Relaxed crystal structures

LiMgPtAl (F-43m), relaxed in r2SCAN:
{"group": "F-43m", "cell": {"a": 6.198}, "sites": [["Li", "4a", 0, 0, 0], ["Mg", "4c", 0.25, 0.25, 0.25], ["Pt", "4b", 0.5, 0.5, 0.5], ["Al", "4d", 0.75, 0.75, 0.75]]}

MgTiRuPt (F-43m), relaxed in r2SCAN:
{"group": "F-43m", "cell": {"a": 6.182}, "sites": [["Ru", "4a", 0, 0, 0], ["Mg", "4c", 0.25, 0.25, 0.25], ["Pt", "4b", 0.5, 0.5, 0.5], ["Ti", "4d", 0.75, 0.75, 0.75]]}

MgTaRuIr (F-43m), relaxed in r2SCAN:
{"group": "F-43m", "cell": {"a": 6.234}, "sites": [["Ru", "4a", 0, 0, 0], ["Mg", "4c", 0.25, 0.25, 0.25], ["Ir", "4b", 0.5, 0.5, 0.5], ["Ta", "4d", 0.75, 0.75, 0.75]]}

MgVOsIr (F-43m), relaxed in r2SCAN:
{"group": "F-43m", "cell": {"a": 6.061}, "sites": [["Os", "4a", 0, 0, 0], ["Mg", "4c", 0.25, 0.25, 0.25], ["Ir", "4b", 0.5, 0.5, 0.5], ["V", "4d", 0.75, 0.75, 0.75]]}

MgTaOsIr (F-43m), relaxed in r2SCAN:
{"group": "F-43m", "cell": {"a": 6.252}, "sites": [["Os", "4a", 0, 0, 0], ["Mg", "4c", 0.25, 0.25, 0.25], ["Ir", "4b", 0.5, 0.5, 0.5], ["Ta", "4d", 0.75, 0.75, 0.75]]}

MgNbOsIr (F-43m), relaxed in r2SCAN:
{"group": "F-43m", "cell": {"a": 6.261}, "sites": [["Os", "4a", 0, 0, 0], ["Mg", "4c", 0.25, 0.25, 0.25], ["Ir", "4b", 0.5, 0.5, 0.5], ["Nb", "4d", 0.75, 0.75, 0.75]]}

MgWRuOs (F-43m), relaxed in r2SCAN:
{"group": "F-43m", "cell": {"a": 6.163}, "sites": [["Os", "4a", 0, 0, 0], ["Mg", "4c", 0.25, 0.25, 0.25], ["Ru", "4b", 0.5, 0.5, 0.5], ["W", "4d", 0.75, 0.75, 0.75]]}

MgTaCoOs (F-43m), relaxed in r2SCAN:
{"group": "F-43m", "cell": {"a": 6.154}, "sites": [["Os", "4a", 0, 0, 0], ["Mg", "4c", 0.25, 0.25, 0.25], ["Co", "4b", 0.5, 0.5, 0.5], ["Ta", "4d", 0.75, 0.75, 0.75]]}

MgTiOsIr (F-43m), relaxed in r2SCAN:
{"group": "F-43m", "cell": {"a": 6.161}, "sites": [["Os", "4a", 0, 0, 0], ["Mg", "4c", 0.25, 0.25, 0.25], ["Ir", "4b", 0.5, 0.5, 0.5], ["Ti", "4d", 0.75, 0.75, 0.75]]}

MgVOsIr (P4mm), relaxed in r2SCAN:
{"group": "P4mm", "cell": {"a": 3.025, "c": 12.394}, "sites": [["Mg", "1a", 0, 0, 0], ["Ir", "1b", 0.5, 0.5, 0.1213], ["Mg", "1a", 0, 0, 0.2464], ["Ir", "1b", 0.5, 0.5, 0.3868], ["V", "1a", 0, 0, 0.5021], ["Os", "1b", 0.5, 0.5, 0.6234], ["V", "1a", 0, 0, 0.752], ["Os", "1b", 0.5, 0.5, 0.8576]]}

MgVOsIr (Pmma), relaxed in r2SCAN:
{"group": "Pmma", "cell": {"a": 4.331, "b": 3.026, "c": 8.639}, "sites": [["Mg", "2e", 0.25, 0, 0.1197], ["V", "2e", 0.25, 0, 0.6267], ["Os", "2f", 0.25, 0.5, 0.3885], ["Ir", "2f", 0.25, 0.5, 0.8574]]}

MgVRuIr (F-43m), relaxed in r2SCAN:
{"group": "F-43m", "cell": {"a": 6.048}, "sites": [["Ru", "4a", 0, 0, 0], ["Mg", "4c", 0.25, 0.25, 0.25], ["Ir", "4b", 0.5, 0.5, 0.5], ["V", "4d", 0.75, 0.75, 0.75]]}

MgVRuIr (Pmma), relaxed in r2SCAN:
{"group": "Pmma", "cell": {"a": 4.342, "b": 3.022, "c": 8.596}, "sites": [["Mg", "2e", 0.25, 0, 0.1208], ["V", "2e", 0.25, 0, 0.626], ["Ru", "2f", 0.25, 0.5, 0.3893], ["Ir", "2f", 0.25, 0.5, 0.8554]]}
